Relaxed structures: Fm-3m Rh2P(110) on Pm-3m LaMg(110)

1 cell of Rh2P(110) on 1 of LaMg(110), with [1-10] along [001]; the film is strained by +1.9% and +1.9% in the plane and −1.8% along its normal. The learned potential PET-MAD placed the film on the substrate, for up to three pairs of terminations. DFT then relaxed up to 6 Å on each side of the interface, with the rest of the substrate held and the rest of the film rigid, and the same atoms of each slab alone.

The interface (5 La, 5 Mg, 6 P and 12 Rh atoms), relaxed in r2SCAN+rVV10:
28
Lattice="3.9634 0 0 0 5.6052 0 0 0 35.84" pbc="T T F"
Mg 1.98 2.794 6.582
La 3.962 5.597 6.576
Mg 1.985 0.003 9.259
La 3.962 2.804 9.291
La 0 0 12.074
Mg 1.982 2.803 12.074
La 3.959 2.401 14.697
Mg 1.975 5.202 15.153
Mg 1.968 2.443 17.451
La 3.944 5.243 18.268
Rh 1.945 1.098 19.901
P 3.927 2.436 19.908
Rh 1.945 3.77 19.904
Rh 3.926 1.017 21.783
Rh 3.926 3.852 21.783
P 1.944 5.237 21.812
Rh 1.944 1.033 23.7
P 3.926 2.432 23.706
Rh 1.944 3.832 23.699
Rh 3.926 1.026 25.614
Rh 3.925 3.834 25.614
P 1.944 5.234 25.604
Rh 1.944 1.043 27.487
P 3.926 2.431 27.544
Rh 1.944 3.818 27.488
P 1.946 5.234 29.335
Rh 3.928 1.006 29.36
Rh 3.926 3.853 29.361

The strained slab of Fm-3m Rh2P(110) alone (6 P and 12 Rh atoms), relaxed in r2SCAN+rVV10:
18
Lattice="3.9634 0 0 0 5.6052 0 0 0 22.4" pbc="T T F"
Rh 1.938 1.04 6.486
P 3.919 2.425 6.5
Rh 1.938 3.809 6.486
P 1.938 5.228 8.31
Rh 3.919 1.015 8.361
Rh 3.919 3.836 8.361
Rh 1.937 1.021 10.243
P 3.919 2.425 10.248
Rh 1.937 3.829 10.243
P 1.937 5.228 12.141
Rh 3.919 1.02 12.151
Rh 3.918 3.828 12.151
Rh 1.937 1.038 14.024
Rh 1.938 3.812 14.025
P 3.92 2.425 14.081
Rh 3.921 1 15.897
Rh 3.919 3.847 15.898
P 1.939 5.229 15.872
